Relaxed point defects in TiMoC2 (R-3m)

Each is one defect in a periodic cell, named by the atoms that it adds and removes. Nearby atoms may have rearranged, and its site needn't be the most stable one. Unless it was free, the lattice is the bulk crystal's, which may come from another functional.

One interstitial H atom (C26HMo13Ti13), relaxed in r2SCAN with the lattice free:
53
Lattice="-4.5956 -4.4221 5.0413 -6.1275 1.7689 -5.0413 -9.1912 -8.8443 -5.0413" pbc="T T T"
C -13.791 -6.209 -8.821
Mo -13.846 -7.977 -7.575
Mo -12.165 -5.292 -7.562
C -16.857 -9.735 -6.259
C -15.308 -7.074 -6.271
C -12.252 -7.083 -6.302
C -10.721 -4.411 -6.259
C -9.194 -1.762 -6.271
Ti -13.756 -6.18 -5.086
Ti -15.328 -8.856 -5.035
Ti -12.252 -8.844 -4.991
Ti -10.725 -6.174 -5.035
Ti -9.283 -3.478 -5.008
Ti -7.64 -0.888 -5.035
C -15.326 -10.624 -3.855
C -12.257 -5.293 -3.855
C -6.11 -0.003 -3.855
C -13.777 -7.959 -3.785
C -10.723 -7.966 -3.785
C -9.186 -5.309 -3.801
C -7.66 -2.654 -3.801
Mo -13.895 -9.79 -2.522
Mo -10.611 -9.793 -2.522
Mo -15.272 -7.129 -2.537
Mo -9.257 -7.086 -2.537
Mo -12.25 -6.948 -2.522
Mo -10.751 -4.504 -2.521
Mo -7.657 -4.422 -2.499
Mo -9.164 -1.704 -2.537
Mo -6.18 -1.701 -2.521
C -12.252 -8.844 -1.381
C -7.653 -6.185 -1.267
C -9.185 -3.543 -1.267
C -6.132 -3.538 -1.267
C -4.586 -0.88 -1.26
C -13.787 -11.505 -1.229
C -10.71 -6.196 -1.218
H -12.252 -8.844 -0.261
Ti -12.256 -10.724 0.033
Ti -10.622 -7.908 0.033
Ti -9.191 -5.298 0.01
Ti -6.13 -5.313 0.01
Ti -10.725 -2.683 -0.045
Ti -7.648 -2.654 0.01
Ti -4.616 -2.634 -0.045
C -10.719 -9.725 1.24
C -9.169 -7.072 1.261
C -7.657 -4.422 1.251
C -4.606 -4.407 1.261
C -3.065 -1.763 1.256
Mo -7.611 -6.235 2.508
Mo -6.109 -3.475 2.508
C -6.132 -5.303 3.781
